Relaxed structures from a DFT study of the reaction Hf-N + HF → Hf-F + H-N of one molecule with one Hf-N bond in amorphous Hf2Si2O5N2

They can include metastable forms, forms that only their symmetry keeps from distorting, and reference structures, such as a clean host or a free molecule. Many lattices were held, and may come from another functional. Learned potentials proposed many of the starting structures, and made any amorphous part.

A cell of the film after the reaction (1 F, 1 H, 20 Hf, 20 N, 50 O and 20 Si atoms), relaxed in r2SCAN+rVV10:
112
Lattice="10.8604 -0.0117 -0.0561 -0.0153 11.3344 -0.1012 -0.0542 -0.1021 10.9051" pbc="T T T"
Hf 5.536 2.848 0.008
Hf 2.59 6.889 -0.042
N 9.339 4.719 0.085
Si 5.935 10.562 0.111
O 3.445 3.442 0.178
O 7.393 9.739 0.291
O 7.49 6.837 0.397
Hf 9.294 10.934 0.507
O 0.938 5.858 0.626
Hf 10.427 3.14 0.779
Si 10.823 7.162 0.868
Hf 5.577 5.948 1.047
Si 8.55 5.74 1.126
O 1.177 8.21 1.375
O 9.889 1.246 1.469
O 7.009 2.424 1.474
O 4.112 1.305 1.601
O 1.344 2.552 1.651
N 5.841 10.838 1.83
O 3.642 6.534 1.881
N 5.08 4.089 1.985
N 9.626 6.787 2.009
O 9.203 9.634 2.036
H 6.46 0.324 2.126
O 7.467 4.994 2.112
Hf 3.216 3.064 2.191
Si 6.601 3.605 2.504
Hf 7.208 9.266 2.462
O 3.29 10.136 2.542
Si 4.34 0.021 2.579
O 10.185 3.636 2.758
O 6.263 7.358 2.822
O 0.646 10.788 2.974
Hf 1.704 9.048 3.101
Hf 0.624 1.444 3.259
O 2.639 4.583 3.358
Si 3.195 6.071 3.414
O 7.754 10.839 3.578
Si 9.793 7.208 3.668
O 2.612 1.577 3.79
O 2.087 7.152 3.915
Hf 9.67 10.305 4.039
O 4.779 0.513 4.107
O 6.609 3.377 4.098
O 8.284 7.951 4.058
N 10.8 8.485 4.168
F 5.949 9.524 4.2
Si 10.313 4.217 4.278
Si 6.88 7.079 4.345
N 10.33 5.874 4.55
O 4.374 6.273 4.538
N 10.127 0.937 4.595
O 7.472 5.655 4.709
O 0.789 3.327 4.835
Si 3.554 1.099 5.185
N 9.083 3.531 5.247
Si 7.48 4.141 5.265
O 3.708 8.794 5.323
O 7.539 1.464 5.437
Si 9.094 1.845 5.504
Hf 6.552 11.155 5.468
O 2.609 11.151 5.601
Si 4.498 7.404 5.745
O 6.123 7.619 5.674
Hf 0.873 6.945 5.81
O 8.577 10.166 5.8
O 3.236 2.664 5.897
Si 1.809 3.561 6.121
O 4.905 1.065 6.315
N 2.051 5.241 6.285
Si 2.812 9.702 6.427
N 1.425 8.743 6.716
N 6.861 3.983 6.821
O 9.558 1.461 7.105
Hf 5.202 2.798 7.334
N 4 6.966 7.297
N 1.172 2.879 7.569
Si 3.028 5.643 7.644
Hf 8.919 10.675 7.636
N 6.98 0.01 7.675
O -0.005 6.684 7.715
N 3.792 9.978 7.778
O 3.928 4.262 7.908
Si 10.515 2.438 8.053
O 0.215 10.676 8.16
O 9.501 3.728 8.286
Si 7.79 4.019 8.275
O 9.159 8.851 8.381
Hf 0.438 8.517 8.556
O 8.07 5.608 8.673
O 6.434 8.261 8.762
Hf 4.5 8.307 8.928
O 4.247 2.08 8.988
N 6.948 2.662 9.006
Si 7.097 0.932 9.098
N 2.158 5.515 9.165
Hf 3.972 0 9.324
Hf 2.507 3.376 9.316
Hf 10.685 5.365 9.43
Hf 8.043 7.433 9.417
O 10.581 1.54 9.453
Si 0.634 0.185 9.589
O 2.174 8.264 9.611
O 8.489 0.243 9.74
O 2.134 0.696 9.77
O 0.7 3.624 10.183
N 10.168 7.325 10.208
N 5.928 0.605 10.288
N 4.491 9.765 10.442
O 5.902 4.607 10.466
O 4.493 6.855 10.455
O 0.118 10.479 10.64

A cell of the film after the reaction (1 F, 1 H, 20 Hf, 20 N, 50 O and 20 Si atoms), relaxed in r2SCAN+rVV10:
112
Lattice="10.8604 -0.0117 -0.0561 -0.0153 11.3344 -0.1012 -0.0542 -0.1021 10.9051" pbc="T T T"
Hf 2.623 6.928 -0.066
O 7.288 9.435 0.05
Si 5.919 10.468 0.109
Hf 5.563 2.774 0.249
N 9.356 4.746 0.206
O 3.426 3.275 0.345
O 7.498 6.862 0.605
Hf 9.78 10.962 0.625
O 0.977 5.827 0.651
Hf 10.564 3.28 0.986
Si 0.026 7.15 0.971
Hf 5.54 5.932 1.125
Si 8.576 5.731 1.286
O 1.245 8.193 1.342
O 9.918 1.419 1.387
O 7.074 2.542 1.672
N 5.695 10.372 1.788
O 4.448 1.377 1.939
O 1.39 2.422 1.89
O 3.586 6.542 1.869
N 9.7 6.828 2.099
O 8.944 9.863 2.09
O 0.485 10.717 2.102
N 5.067 4.141 2.153
Hf 7.112 9.033 2.173
O 7.502 5.058 2.339
Hf 3.256 3.013 2.394
O 3.194 10.323 2.545
Si 4.516 11.268 2.598
Si 6.591 3.675 2.7
O 10.247 3.976 2.81
O 6.164 7.332 2.906
Hf 1.705 9.174 3.052
Hf 0.748 1.054 3.254
O 2.556 4.615 3.382
Si 3.076 6.119 3.386
Si 9.793 7.175 3.768
O 2.684 1.506 3.93
O 1.924 7.189 3.852
O 7.148 10.162 3.938
O 8.283 7.861 4.083
N 10.647 8.646 4.122
Hf 9.184 10.265 4.131
N 9.887 0.864 4.318
O 6.53 3.462 4.312
O 4.805 0.243 4.355
Si 10.347 4.249 4.385
Si 6.822 7.15 4.407
F 1.203 10.683 4.373
O 4.264 6.375 4.495
N 10.338 5.922 4.749
O 0.756 3.304 4.964
O 7.297 5.77 5.019
H 0.205 8.836 5.126
O 3.508 8.893 5.075
N 9.034 3.515 5.201
Si 3.607 1.115 5.341
Si 9.036 1.808 5.409
Si 7.481 4.215 5.421
O 7.5 1.295 5.469
O 5.958 8.01 5.488
Si 4.364 7.561 5.627
Hf 6.43 11.055 5.776
O 3.335 2.725 5.896
Hf 0.99 6.799 5.988
O 8.489 10.167 6.018
O 2.684 0.018 6.137
Si 1.882 3.509 6.157
N 2.136 5.176 6.339
Si 2.828 9.734 6.393
O 4.956 1.137 6.512
N 1.448 8.718 6.688
O 9.651 1.48 6.981
N 7.034 4.008 7.021
N 3.928 7.002 7.164
N 4.172 9.809 7.443
Hf 5.391 2.858 7.536
N 1.305 2.874 7.625
Si 3.128 5.614 7.671
O 0.07 6.663 7.815
Hf 8.96 10.755 7.824
O 0.243 10.616 7.912
N 6.941 0.087 7.954
Si 10.625 2.404 7.99
O 4.077 4.299 7.976
O 9.627 3.686 8.344
Si 7.946 4.049 8.476
O 6.502 7.942 8.525
O 9.165 8.917 8.512
Hf 0.45 8.542 8.619
Hf 4.604 8.234 8.814
Hf 4.367 -0.001 8.916
O 8.291 5.63 8.891
O 4.402 2.147 9.138
N 7.107 2.703 9.218
N 2.264 5.487 9.207
Si 0.876 0.093 9.291
O 2.415 0.473 9.328
O 10.781 1.404 9.282
Si 7.24 0.993 9.395
Hf 2.591 3.38 9.419
Hf 10.649 5.344 9.527
O 2.246 8.255 9.517
Hf 8.034 7.561 9.611
O 8.645 0.238 9.918
N 4.583 9.82 10.107
O 0.752 3.578 10.264
N 10.21 7.344 10.275
O 0.35 10.357 10.321
N 6.035 0.619 10.514
O 4.541 6.923 10.508
O 5.835 4.568 10.598
